Relaxed structures: Pm-3m NiAl(110) on I4/m Nb5Te4(110)

12 cells of NiAl(110) on 5 of Nb5Te4(110), with [1-1-3] along [1-13]; the film is strained by +1.3% and −4.1% in the plane and +1.8% along its normal. The learned potential PET-MAD placed the film on the substrate, for up to three pairs of terminations. DFT then relaxed up to 6 Å on each side of the interface, with the rest of the substrate held and the rest of the film rigid, and the same atoms of each slab alone.

The interface (72 Al, 50 Nb, 72 Ni and 40 Te atoms), relaxed in r2SCAN+rVV10:
234
Lattice="5.527 7.309 0 -12.8962 7.309 0 0 0 38.4" pbc="T T F"
Te -1.842 1.659 6.742
Te -11.054 8.968 6.742
Te -7.369 8.968 6.742
Te -3.685 8.968 6.742
Te 0 8.968 6.742
Nb -9.214 6.927 7.44
Nb -5.529 6.927 7.44
Nb -1.844 6.927 7.44
Nb 1.84 6.927 7.44
Nb -7.371 14.236 7.44
Te -7.37 4.812 7.505
Te -3.686 4.812 7.505
Te -0.001 4.812 7.505
Te -9.213 12.121 7.505
Te -5.528 12.121 7.505
Nb -3.685 2.356 8.862
Nb -0.001 2.356 8.862
Nb -9.212 9.665 8.862
Nb -5.527 9.665 8.862
Nb -1.843 9.665 8.862
Nb -11.054 7.412 9.384
Nb -7.369 7.412 9.384
Nb -3.685 7.412 9.384
Nb 0 7.412 9.384
Nb 3.685 7.412 9.384
Nb -5.526 5.101 9.718
Nb -1.841 5.101 9.718
Nb 1.843 5.101 9.718
Nb -7.368 12.41 9.718
Nb -3.683 12.41 9.718
Te -1.842 2.594 11.021
Te 1.842 2.594 11.021
Te -7.369 9.903 11.021
Te -3.685 9.903 11.021
Te 0 9.903 11.021
Nb 0 0.502 11.526
Nb -9.212 7.811 11.526
Nb -5.527 7.811 11.526
Nb -1.842 7.811 11.526
Nb 1.842 7.811 11.526
Te -7.369 5.667 11.806
Te -3.685 5.667 11.806
Te 0 5.667 11.806
Te 3.685 5.667 11.806
Te -5.527 12.976 11.806
Te 0 1.642 14.057
Te -9.212 8.95 14.057
Te -5.527 8.95 14.057
Te -1.842 8.95 14.057
Te 1.842 8.95 14.057
Nb -11.054 6.807 14.337
Nb -7.369 6.807 14.337
Nb -3.685 6.807 14.337
Nb 0 6.807 14.337
Nb 3.685 6.807 14.337
Te -7.348 12.033 14.817
Te -5.529 4.731 14.894
Te -1.849 4.744 14.856
Te -3.702 12.052 14.924
Te 1.844 4.74 14.958
Nb -1.806 2.23 16.076
Nb -11.042 9.49 16.116
Nb -7.352 9.549 16.073
Nb -3.676 9.512 16.114
Nb -0.056 9.507 16.102
Nb 1.873 7.268 16.541
Nb -9.177 7.268 16.575
Nb -5.566 7.254 16.556
Nb -1.856 7.268 16.563
Nb -7.383 14.589 16.551
Nb -7.361 4.909 17.013
Nb -0.114 5.029 17.018
Nb -3.672 5.065 17.005
Nb -9.055 12.262 16.994
Nb -5.606 12.329 17.016
Te -3.673 2.53 18.159
Te -0.032 2.499 18.28
Te -9.114 9.717 18.279
Te -5.527 9.829 18.285
Te -1.879 9.634 18.367
Nb -3.984 7.585 18.812
Nb 0.229 7.696 18.829
Nb -11.091 7.777 18.777
Te 1.925 5.46 18.901
Nb 3.549 7.768 18.867
Te -9.234 5.646 19.012
Nb -7.079 7.661 18.984
Te -5.557 5.248 19.09
Te -7.397 12.967 19.106
Te -1.838 5.716 19.163
Ni -5.144 9.007 21.213
Al -3.548 2.834 21.345
Al -9.756 8.934 21.282
Al -0.485 8.983 21.318
Al -7.302 10.133 21.338
Ni -1.457 1.621 21.415
Ni -5.665 4.12 21.423
Ni -3.251 5.311 21.447
Ni -10.024 6.506 21.362
Ni -0.772 6.531 21.389
Al 3.766 6.496 21.429
Al -5.408 6.64 21.431
Al -12.194 7.728 21.388
Ni 1.653 7.728 21.369
Al -2.984 7.777 21.437
Ni -2.665 10.176 21.433
Al -4.803 11.371 21.44
Ni 1.024 2.819 21.457
Al -1.108 4.011 21.475
Al 1.298 5.243 21.509
Al -7.819 5.292 21.485
Ni -7.59 7.745 21.471
Ni -6.974 12.512 21.517
Ni -9.444 11.348 21.595
Al -4.48 4.687 23.45
Al -2.027 5.913 23.44
Al 0.414 7.147 23.433
Ni 5.046 7.087 23.434
Al 2.867 8.333 23.441
Al -6.325 8.355 23.434
Ni -1.731 8.358 23.422
Ni -8.51 9.529 23.43
Al -3.898 9.554 23.411
Ni 0.725 9.58 23.419
Ni -6.049 10.75 23.445
Al -1.423 10.778 23.425
Al -0.208 2.224 23.454
Al 2.225 3.438 23.5
Ni -2.349 3.453 23.493
Ni 0.08 4.69 23.532
Ni -6.607 5.917 23.475
Ni 2.548 5.899 23.466
Al -8.81 7.114 23.451
Ni -4.175 7.106 23.514
Ni -10.947 8.334 23.471
Al -8.189 11.973 23.511
Ni -3.587 12.011 23.463
Al -5.717 13.206 23.453
Ni -1.432 1.63 25.513
Al -3.586 2.849 25.515
Ni 1.01 2.852 25.526
Ni -5.73 4.079 25.495
Al -1.134 4.071 25.533
Al -7.873 5.292 25.51
Ni -3.267 5.302 25.5
Al 1.334 5.294 25.531
Ni -10.02 6.506 25.508
Al -5.419 6.516 25.534
Ni -0.814 6.517 25.506
Al 3.791 6.509 25.512
Al -12.177 7.726 25.51
Ni -7.567 7.731 25.504
Al -2.953 7.74 25.512
Ni 1.648 7.715 25.506
Al -9.718 8.942 25.517
Ni -5.117 8.959 25.494
Al -0.502 8.951 25.496
Al -7.268 10.163 25.509
Ni -2.655 10.163 25.497
Ni -9.42 11.374 25.518
Al -4.812 11.382 25.505
Ni -6.964 12.618 25.53
Al -0.2 2.242 27.566
Ni -2.349 3.46 27.576
Al 2.257 3.46 27.566
Al -4.499 4.678 27.566
Ni 0.108 4.678 27.576
Ni -6.647 5.896 27.576
Al -2.042 5.896 27.566
Ni 2.564 5.897 27.576
Al -8.797 7.114 27.566
Ni -4.191 7.115 27.576
Al 0.414 7.114 27.566
Ni 5.021 7.115 27.576
Ni -10.946 8.333 27.576
Al -6.341 8.332 27.566
Ni -1.734 8.333 27.576
Al 2.871 8.332 27.566
Ni -8.489 9.551 27.576
Al -3.884 9.551 27.566
Ni 0.722 9.551 27.576
Ni -6.033 10.769 27.576
Al -1.428 10.769 27.566
Al -8.183 11.987 27.566
Ni -3.577 11.987 27.576
Al -5.727 13.205 27.566
Ni -1.427 1.631 29.581
Al -3.577 2.85 29.63
Ni 1.029 2.85 29.581
Ni -5.726 4.068 29.581
Al -1.12 4.068 29.63
Al -7.875 5.286 29.63
Ni -3.269 5.286 29.581
Al 1.336 5.286 29.63
Ni -10.025 6.504 29.581
Al -5.419 6.505 29.63
Ni -0.813 6.504 29.581
Al 3.793 6.505 29.63
Al -12.174 7.723 29.63
Ni -7.568 7.722 29.581
Al -2.963 7.723 29.63
Ni 1.643 7.722 29.581
Al -9.718 8.941 29.63
Ni -5.112 8.94 29.581
Al -0.506 8.941 29.63
Al -7.261 10.159 29.63
Ni -2.655 10.159 29.581
Ni -9.411 11.377 29.581
Al -4.805 11.377 29.63
Ni -6.954 12.595 29.581
Ni -2.348 3.46 31.594
Ni 0.109 4.678 31.594
Ni -6.647 5.897 31.594
Ni 2.565 5.897 31.594
Ni -4.19 7.115 31.594
Ni 5.021 7.115 31.594
Ni -10.945 8.333 31.594
Ni -1.734 8.333 31.594
Ni -8.489 9.551 31.594
Ni 0.723 9.551 31.594
Ni -6.032 10.769 31.594
Ni -3.576 11.987 31.594
Al -0.198 2.243 31.733
Al 2.259 3.461 31.733
Al -4.496 4.679 31.733
Al -2.04 5.898 31.733
Al -8.795 7.116 31.733
Al 0.416 7.116 31.733
Al -6.339 8.334 31.733
Al 2.873 8.334 31.733
Al -3.882 9.552 31.733
Al -1.426 10.77 31.733
Al -8.181 11.989 31.733
Al -5.725 13.207 31.733

The strained slab of Pm-3m NiAl(110) alone (72 Al and 72 Ni atoms), relaxed in r2SCAN+rVV10:
144
Lattice="5.527 7.309 0 -12.8962 7.309 0 0 0 24" pbc="T T F"
Al -3.579 2.851 6.747
Al -1.122 4.069 6.747
Al -7.878 5.288 6.747
Al 1.334 5.288 6.747
Al -5.421 6.506 6.747
Al 3.79 6.506 6.747
Al -12.176 7.724 6.747
Al -2.965 7.724 6.747
Al -9.72 8.942 6.747
Al -0.508 8.942 6.747
Al -7.263 10.16 6.747
Al -4.807 11.379 6.747
Ni -1.429 1.633 6.957
Ni 1.027 2.851 6.957
Ni -5.728 4.069 6.957
Ni -3.272 5.288 6.957
Ni -10.027 6.506 6.957
Ni -0.815 6.506 6.957
Ni -7.571 7.724 6.957
Ni 1.641 7.724 6.957
Ni -5.114 8.942 6.957
Ni -2.658 10.16 6.957
Ni -9.413 11.379 6.957
Ni -6.956 12.597 6.957
Al -0.201 2.242 8.906
Ni -2.351 3.46 8.911
Al 2.255 3.46 8.906
Al -4.5 4.678 8.906
Ni 0.106 4.678 8.91
Ni -6.649 5.897 8.911
Al -2.044 5.897 8.906
Ni 2.562 5.897 8.91
Al -8.799 7.115 8.906
Ni -4.193 7.115 8.91
Al 0.413 7.115 8.906
Ni 5.019 7.115 8.911
Ni -10.948 8.333 8.911
Al -6.342 8.333 8.906
Ni -1.736 8.333 8.911
Al 2.869 8.333 8.906
Ni -8.492 9.551 8.911
Al -3.886 9.551 8.906
Ni 0.72 9.551 8.911
Ni -6.035 10.769 8.911
Al -1.429 10.769 8.906
Al -8.185 11.988 8.906
Ni -3.579 11.988 8.911
Al -5.728 13.206 8.906
Ni -1.43 1.633 10.955
Al -3.579 2.852 10.964
Ni 1.027 2.852 10.955
Ni -5.728 4.07 10.955
Al -1.122 4.07 10.964
Al -7.878 5.288 10.964
Ni -3.272 5.288 10.955
Al 1.334 5.288 10.964
Ni -10.027 6.506 10.955
Al -5.421 6.506 10.964
Ni -0.816 6.506 10.955
Al 3.79 6.506 10.964
Al -12.176 7.724 10.964
Ni -7.571 7.724 10.955
Al -2.965 7.724 10.964
Ni 1.641 7.724 10.955
Al -9.72 8.942 10.964
Ni -5.114 8.942 10.955
Al -0.508 8.942 10.964
Al -7.264 10.161 10.964
Ni -2.658 10.161 10.955
Ni -9.413 11.379 10.955
Al -4.807 11.379 10.964
Ni -6.957 12.597 10.955
Al -0.202 2.243 13.019
Ni -2.351 3.461 13.029
Al 2.255 3.461 13.019
Al -4.501 4.679 13.019
Ni 0.106 4.679 13.029
Ni -6.649 5.897 13.029
Al -2.044 5.897 13.019
Ni 2.562 5.897 13.029
Al -8.799 7.115 13.019
Ni -4.193 7.116 13.029
Al 0.412 7.115 13.019
Ni 5.019 7.116 13.029
Ni -10.948 8.334 13.029
Al -6.343 8.333 13.019
Ni -1.737 8.334 13.029
Al 2.869 8.333 13.019
Ni -8.492 9.552 13.029
Al -3.886 9.552 13.019
Ni 0.72 9.552 13.029
Ni -6.035 10.77 13.029
Al -1.43 10.77 13.019
Al -8.185 11.988 13.019
Ni -3.579 11.988 13.029
Al -5.729 13.206 13.019
Ni -1.429 1.632 15.033
Ni 1.027 2.85 15.033
Ni -5.728 4.069 15.033
Ni -3.272 5.287 15.033
Ni -10.027 6.505 15.033
Ni -0.815 6.505 15.033
Ni -7.57 7.723 15.033
Ni 1.641 7.723 15.033
Ni -5.114 8.941 15.033
Ni -2.657 10.16 15.033
Ni -9.413 11.378 15.033
Ni -6.956 12.596 15.033
Al -3.579 2.851 15.083
Al -1.122 4.069 15.083
Al -7.878 5.287 15.083
Al 1.334 5.287 15.083
Al -5.421 6.505 15.083
Al 3.79 6.505 15.083
Al -12.176 7.724 15.083
Al -2.965 7.724 15.083
Al -9.72 8.942 15.083
Al -0.508 8.942 15.083
Al -7.263 10.16 15.083
Al -4.807 11.378 15.083
Ni -2.35 3.461 17.047
Ni 0.107 4.679 17.047
Ni -6.649 5.897 17.047
Ni 2.563 5.897 17.047
Ni -4.192 7.116 17.047
Ni 5.019 7.116 17.047
Ni -10.947 8.334 17.047
Ni -1.736 8.334 17.047
Ni -8.491 9.552 17.047
Ni 0.721 9.552 17.047
Ni -6.035 10.77 17.047
Ni -3.578 11.988 17.047
Al -0.2 2.244 17.186
Al 2.257 3.462 17.186
Al -4.498 4.68 17.186
Al -2.042 5.899 17.186
Al -8.797 7.117 17.186
Al 0.414 7.117 17.186
Al -6.341 8.335 17.186
Al 2.871 8.335 17.186
Al -3.884 9.553 17.186
Al -1.428 10.771 17.186
Al -8.183 11.989 17.186
Al -5.727 13.207 17.186
